Relaxed structures from a DFT study of a free-standing (100) film of 2 cation layers cut from non-polar orthorhombic (Pbcn) HfO2; indexed on a 4.9 × 5.7 × 5.2 Å cell, bare

They can include metastable forms, forms that only their symmetry keeps from distorting, and reference structures, such as a clean host or a free molecule. Many lattices were held, and may come from another functional. Learned potentials proposed many of the starting structures, and made any amorphous part.

A film (4 Hf and 8 O atoms), relaxed in r2SCAN+rVV10:
12
Lattice="5.2045 0 0 0 5.7082 0 0 0 18" pbc="T T F"
O 0.263 0.31 7.006
O 2.865 5.399 7.007
Hf 3.947 0.961 8.035
Hf 1.345 4.748 8.035
O 2.516 2.849 8.513
O 5.119 2.861 8.512
O 5.112 0.003 9.484
O 2.51 5.707 9.484
Hf 1.346 1.894 9.962
Hf 3.948 3.815 9.962
O 2.859 2.553 10.994
O 0.257 3.157 10.993

A film (4 Hf and 8 O atoms), relaxed in r2SCAN+rVV10:
12
Lattice="5.2045 0 0 0 5.7082 0 0 0 18" pbc="T T F"
O 4.551 0.717 7.016
O 1.948 3.571 7.016
Hf 3.25 2.144 7.665
Hf 0.647 4.999 7.665
O 1.949 0.717 8.255
O 4.551 3.571 8.255
O 3.249 2.144 9.745
O 0.647 4.999 9.745
Hf 1.949 0.717 10.335
Hf 4.551 3.571 10.335
O 0.648 2.144 10.984
O 3.25 4.998 10.984

A film (4 Hf and 8 O atoms), relaxed in r2SCAN+rVV10:
12
Lattice="5.2045 0 0 0 5.7082 0 0 0 18" pbc="T T F"
O 2.287 2.531 7.004
O 2.025 5.386 7.006
Hf 3.198 1.034 7.829
Hf 1.116 3.887 7.828
O 5.022 2.068 8.367
O 4.495 4.921 8.366
O 2.421 0.795 9.634
O 1.894 3.648 9.632
Hf 0.596 1.829 10.172
Hf 3.718 4.682 10.171
O 4.891 0.331 10.994
O 4.629 3.186 10.996
